Relaxed crystal structures

LaBi3Fe4O12 (Pm), relaxed in r2SCAN+U:
{"group": "Pm", "cell": {"a": 5.462, "b": 7.84, "c": 5.645, "beta": 90.47}, "sites": [["La", "1a", 0.002, 0, 0.0025], ["Bi", "1a", 0.4848, 0, 0.5056], ["Bi", "1b", 0.497, 0.5, 0.4111], ["Bi", "1b", 0.9826, 0.5, 0.9114], ["Fe", "2c", 0.4894, 0.2508, 0.958], ["Fe", "2c", 0.9915, 0.2519, 0.4595], ["O", "1a", 0.5651, 0, 0.9354], ["O", "1a", 0.896, 0, 0.4377], ["O", "1b", 0.0846, 0.5, 0.482], ["O", "1b", 0.3946, 0.5, 0.993], ["O", "2c", 0.1894, 0.2124, 0.7561], ["O", "2c", 0.2898, 0.2017, 0.2574], ["O", "2c", 0.6885, 0.2947, 0.66], ["O", "2c", 0.7933, 0.2954, 0.1582]]}

La3SmFe4O12 (Pm), relaxed in r2SCAN+U:
{"group": "Pm", "cell": {"a": 5.517, "b": 7.836, "c": 5.597, "beta": 90.18}, "sites": [["La", "1a", 0, 0, 0], ["La", "1a", 0.4834, 0, 0.4952], ["La", "1b", 0.5007, 0.5, 0.5726], ["Sm", "1b", 0.9802, 0.5, 0.0857], ["Fe", "2c", 0.4916, 0.2527, 0.0337], ["Fe", "2c", 0.9937, 0.2519, 0.5372], ["O", "1a", 0.5688, 0, 0.0494], ["O", "1a", 0.9146, 0, 0.5538], ["O", "1b", 0.0709, 0.5, 0.5058], ["O", "1b", 0.3976, 0.5, 0.0166], ["O", "2c", 0.2054, 0.21, 0.2462], ["O", "2c", 0.2841, 0.2092, 0.7433], ["O", "2c", 0.7098, 0.295, 0.318], ["O", "2c", 0.7859, 0.2992, 0.8277]]}

ZnFeRhO4 (Imma), relaxed in r2SCAN+U:
{"group": "Imma", "cell": {"a": 5.958, "b": 6.068, "c": 8.411}, "sites": [["Zn", "4e", 0, 0.25, 0.6312], ["Fe", "4c", 0.25, 0.25, 0.25], ["Rh", "4a", 0, 0, 0], ["O", "8h", 0, 0.0227, 0.2439], ["O", "8i", 0.2309, 0.25, 0.0084]]}

FeAsO4 (Pnma), relaxed in r2SCAN+U:
{"group": "Pnma", "cell": {"a": 9.015, "b": 6.509, "c": 4.851}, "sites": [["Fe", "4a", 0, 0, 0], ["As", "4c", 0.1797, 0.25, 0.4735], ["O", "4c", 0.117, 0.25, 0.8051], ["O", "4c", 0.3688, 0.25, 0.4192], ["O", "8d", 0.1224, 0.0346, 0.3194]]}
